Relaxed structures: amorphous La0.8Si0.2O1.37N0.15 on GaN

The learned potential PET-MAD made the insulator by melting and quenching. DFT then relaxed each cell, the stacks only partly.

A periodic stack with two interfaces, and hydrogen caps where the channel is cut (Ga120H18La32N126O64Si8), relaxed in r2SCAN:
368
Lattice="9.5674 5.5237 0 -9.5674 5.5237 0 0 0 46.9759" pbc="T T T"
Ga -3.205 5.476 0.025
Ga 9.29 5.538 0.011
Ga 1.581 8.293 0.047
Ga 6.488 5.585 0.121
Ga -1.503 8.291 0.101
Ga -1.616 2.718 0.209
Ga 4.729 8.307 0.19
N 1.666 4.505 0.541
N 1.482 10.181 0.524
N 4.84 4.647 0.586
N 0.044 7.243 0.614
N -3.15 7.343 0.566
N -6.34 7.369 0.575
N -0.017 1.833 0.66
N -3.239 1.885 0.714
N -4.825 4.619 0.709
N -1.611 4.562 0.67
N 3.159 7.36 0.694
N -1.649 10.048 0.859
Ga 3.194 1.845 2.531
Ga -7.986 4.619 2.533
Ga 1.614 4.584 2.515
Ga 4.783 4.607 2.55
Ga 0.017 1.839 2.61
Ga -4.794 4.615 2.619
Ga -1.594 4.61 2.615
Ga 0.01 7.342 2.581
Ga -3.19 7.37 2.557
Ga 3.179 7.352 2.612
Ga 6.369 7.369 2.665
Ga -1.594 10.119 2.71
N 0 0 3.237
N -4.784 2.762 3.237
N -1.595 2.762 3.237
N 1.595 2.762 3.237
N 4.784 2.762 3.237
N -6.378 5.524 3.237
N -3.189 5.524 3.237
N 0 5.524 3.237
N 3.189 5.524 3.237
N 6.378 5.524 3.237
N -1.595 8.286 3.237
N 1.595 8.286 3.237
Ga 0 0 5.194
Ga -4.784 2.762 5.194
Ga -1.595 2.762 5.194
Ga 1.595 2.762 5.194
Ga 4.784 2.762 5.194
Ga -6.378 5.524 5.194
Ga -3.189 5.524 5.194
Ga 0 5.524 5.194
Ga 3.189 5.524 5.194
Ga 6.378 5.524 5.194
Ga -1.595 8.286 5.194
Ga 1.595 8.286 5.194
N -3.189 1.841 5.835
N 0 1.841 5.835
N 3.189 1.841 5.835
N -7.973 4.603 5.835
N -4.784 4.603 5.835
N -1.595 4.603 5.835
N 1.595 4.603 5.835
N 4.784 4.603 5.835
N 7.973 4.603 5.835
N -3.189 7.365 5.835
N 0 7.365 5.835
N 3.189 7.365 5.835
Ga -3.189 1.841 7.792
Ga 0 1.841 7.792
Ga 3.189 1.841 7.792
Ga -7.973 4.603 7.792
Ga -4.784 4.603 7.792
Ga -1.595 4.603 7.792
Ga 1.595 4.603 7.792
Ga 4.784 4.603 7.792
Ga 7.973 4.603 7.792
Ga -3.189 7.365 7.792
Ga 0 7.365 7.792
Ga 3.189 7.365 7.792
N 0 0 8.432
N -4.784 2.762 8.432
N -1.595 2.762 8.432
N 1.595 2.762 8.432
N 4.784 2.762 8.432
N -6.378 5.524 8.432
N -3.189 5.524 8.432
N 0 5.524 8.432
N 3.189 5.524 8.432
N 6.378 5.524 8.432
N -1.595 8.286 8.432
N 1.595 8.286 8.432
Ga 0 0 10.389
Ga -4.784 2.762 10.389
Ga -1.595 2.762 10.389
Ga 1.595 2.762 10.389
Ga 4.784 2.762 10.389
Ga -6.378 5.524 10.389
Ga -3.189 5.524 10.389
Ga 0 5.524 10.389
Ga 3.189 5.524 10.389
Ga 6.378 5.524 10.389
Ga -1.595 8.286 10.389
Ga 1.595 8.286 10.389
N -3.189 1.841 11.029
N 0 1.841 11.029
N 3.189 1.841 11.029
N -7.973 4.603 11.029
N -4.784 4.603 11.029
N -1.595 4.603 11.029
N 1.595 4.603 11.029
N 4.784 4.603 11.029
N 7.973 4.603 11.029
N -3.189 7.365 11.029
N 0 7.365 11.029
N 3.189 7.365 11.029
H -3.189 1.841 12.049
H 0 1.841 12.049
H 3.189 1.841 12.049
H -7.973 4.603 12.049
H -1.595 4.603 12.049
H 4.784 4.603 12.049
H -3.189 7.365 12.049
H 0 7.365 12.049
H 3.189 7.365 12.049
H -3.189 1.841 16.009
H 0 1.841 16.009
H 3.189 1.841 16.009
H -7.973 4.603 16.009
H -1.595 4.603 16.009
H 4.784 4.603 16.009
H -3.189 7.365 16.009
H 0 7.365 16.009
H 3.189 7.365 16.009
N -3.189 1.841 17.029
N 0 1.841 17.029
N 3.189 1.841 17.029
N -7.973 4.603 17.029
N -4.784 4.603 17.029
N -1.595 4.603 17.029
N 1.595 4.603 17.029
N 4.784 4.603 17.029
N 7.973 4.603 17.029
N -3.189 7.365 17.029
N 0 7.365 17.029
N 3.189 7.365 17.029
Ga 0 0 17.669
Ga -4.784 2.762 17.669
Ga -1.595 2.762 17.669
Ga 1.595 2.762 17.669
Ga 4.784 2.762 17.669
Ga -6.378 5.524 17.669
Ga -3.189 5.524 17.669
Ga 0 5.524 17.669
Ga 3.189 5.524 17.669
Ga 6.378 5.524 17.669
Ga -1.595 8.286 17.669
Ga 1.595 8.286 17.669
N 0 0 19.626
N -4.784 2.762 19.626
N -1.595 2.762 19.626
N 1.595 2.762 19.626
N 4.784 2.762 19.626
N -6.378 5.524 19.626
N -3.189 5.524 19.626
N 0 5.524 19.626
N 3.189 5.524 19.626
N 6.378 5.524 19.626
N -1.595 8.286 19.626
N 1.595 8.286 19.626
Ga -3.189 1.841 20.266
Ga 0 1.841 20.266
Ga 3.189 1.841 20.266
Ga -7.973 4.603 20.266
Ga -4.784 4.603 20.266
Ga -1.595 4.603 20.266
Ga 1.595 4.603 20.266
Ga 4.784 4.603 20.266
Ga 7.973 4.603 20.266
Ga -3.189 7.365 20.266
Ga 0 7.365 20.266
Ga 3.189 7.365 20.266
N -3.189 1.841 22.223
N 0 1.841 22.223
N 3.189 1.841 22.223
N -7.973 4.603 22.223
N -4.784 4.603 22.223
N -1.595 4.603 22.223
N 1.595 4.603 22.223
N 4.784 4.603 22.223
N 7.973 4.603 22.223
N -3.189 7.365 22.223
N 0 7.365 22.223
N 3.189 7.365 22.223
Ga 0 0 22.863
Ga -4.784 2.762 22.863
Ga -1.595 2.762 22.863
Ga 1.595 2.762 22.863
Ga 4.784 2.762 22.863
Ga -6.378 5.524 22.863
Ga -3.189 5.524 22.863
Ga 0 5.524 22.863
Ga 3.189 5.524 22.863
Ga 6.378 5.524 22.863
Ga -1.595 8.286 22.863
Ga 1.595 8.286 22.863
N 0 0 24.82
N -4.784 2.762 24.82
N -1.595 2.762 24.82
N 1.595 2.762 24.82
N 4.784 2.762 24.82
N -6.378 5.524 24.82
N -3.189 5.524 24.82
N 0 5.524 24.82
N 3.189 5.524 24.82
N 6.378 5.524 24.82
N -1.595 8.286 24.82
N 1.595 8.286 24.82
Ga 1.607 4.599 25.411
Ga 4.778 4.609 25.432
Ga -3.199 7.357 25.419
Ga -0.012 1.837 25.492
Ga -3.178 1.854 25.468
Ga -7.959 4.614 25.52
Ga -4.793 4.612 25.465
Ga -1.612 4.587 25.457
Ga 7.974 4.636 25.471
Ga -6.385 7.356 25.456
Ga 0.019 7.372 25.45
Ga 3.204 7.365 25.506
N 1.587 4.604 27.312
N 4.76 4.614 27.337
N -0.017 1.823 27.442
N 3.179 1.85 27.396
N -3.13 1.88 27.392
N -1.629 4.592 27.403
N -4.78 4.673 27.389
N -3.185 7.379 27.371
N -7.911 4.636 27.491
N 7.967 4.654 27.472
N 0.018 7.404 27.483
N 3.255 7.374 27.464
Ga -1.621 8.33 27.787
Ga 4.77 2.813 27.943
Ga 0.001 5.497 27.881
Ga 1.59 2.771 27.961
Ga 6.284 5.575 28.045
Ga -4.684 2.845 28.056
Ga -3.185 5.531 28.055
Ga 3.165 5.483 28.059
Ga -1.582 2.766 28.152
Ga -9.51 5.526 28.207
Ga -6.316 5.576 28.163
Ga 1.697 8.327 28.162
O -0.064 5.24 29.701
O 1.39 2.895 29.792
O -4.34 3.132 29.807
O 2.991 5.261 29.841
O 5.913 5.75 29.79
O -4.812 8.167 29.758
O -3.279 5.862 29.883
O -5.956 5.856 30.05
O 1.781 8.237 29.977
O 0.095 10.877 30.012
O -1.253 2.949 30.078
Si 0.15 3.771 30.406
Si -4.567 6.703 30.467
La 3.986 7.067 30.904
O -2.036 8.491 30.906
La -0.048 7.243 31.035
La 7.63 5.516 31.235
La 3.131 3.527 31.537
La -3.284 3.922 31.918
O 0.618 4.14 31.898
La -7.71 5.05 31.907
N -4.291 7.093 32.097
Si -2.847 8.008 32.292
O 6.149 7.056 32.384
O -5.647 3.541 32.488
O 3.506 5.546 32.675
O 1.028 8.125 32.744
O 2.271 1.758 32.823
O 9.327 5.577 32.961
O 6.549 3.925 33.094
O -1.693 7.149 33.1
O -1.766 3.873 33.505
La 0.045 2.453 33.743
Si -5.701 3.736 34.141
La 5.332 5.819 34.194
La 1.782 6.343 34.151
O -6.949 4.763 34.347
La -0.628 9.165 34.368
O -4.308 4.518 34.52
La -5.453 6.873 34.629
O 3.73 7.806 34.909
O 0.593 4.624 35.007
O 3.87 3.817 35.174
La -1.826 5.513 35.164
O 0.501 7.567 35.604
O 0.182 1.99 35.936
O -3.47 7.137 35.903
O 6.287 6.434 36.235
O -1.482 9.749 36.342
La 1.799 3.526 36.727
La 5.739 3.8 36.869
O -6.349 7.086 36.904
La -3.923 2.849 37.263
O -5.806 4.489 37.267
O -2.211 4.611 37.264
La -1.003 0.669 37.404
La 1.743 8.46 37.359
O -8.272 5.305 37.707
Si -6.708 5.754 37.749
O 3.578 4.573 38.124
O 3.736 7.275 38.13
O 1.42 6.078 38.364
La -3.63 6.148 38.611
Si 3.023 5.955 38.745
O -2.202 2.166 38.842
N -3.815 8.433 38.922
O 1.083 2.701 38.965
La -0.839 4.094 39.22
O -6.284 6.022 39.314
O 1.727 8.973 39.737
O 8.284 5.218 39.843
La 3.454 2.833 39.956
O -3.797 4.223 40.083
N -1.52 6.438 40.083
La -8.639 5.66 40.389
O 3.148 5.992 40.365
La 0.744 7.084 40.705
La -2.441 8.723 40.72
La -5.798 3.778 41.026
La -2.288 1.381 41.124
O -4.401 7.063 41.307
O -1.272 3.499 41.503
La -2.63 5.458 41.983
O -7.091 5.397 42.137
N 2.646 3.152 42.224
O 5.987 5.051 42.164
O -0.284 0.932 42.399
O 0.259 8.825 42.404
O 0.877 5.637 42.501
La 3.496 5.275 42.609
O -4.521 4.414 43.022
O 3.29 7.732 42.966
O -2.273 7.606 43.144
La 0.482 3.304 43.221
La -5.572 7.142 43.327
La -8.494 5.016 43.856
La -0.126 7.074 44.065
La 6.832 4.159 44.154
Si -4.747 4.466 44.617
Si 3.275 7.52 44.571
N -6.129 5.332 45.012
N 3.435 5.918 44.996
O 1.373 1.997 45.064
O 5.021 3.042 45.064
O -0.144 4.974 45.132
O -4.956 2.873 45.208
O -3.332 5.006 45.222
O 1.895 8.247 45.153
O -0.874 8.912 45.422
O 7.759 6.038 45.685
Ga 1.594 2.636 46.78
Ga -6.393 5.54 46.85
Ga 3.23 5.527 46.812
Ga 4.817 2.794 46.873
Ga 0.027 5.349 46.91
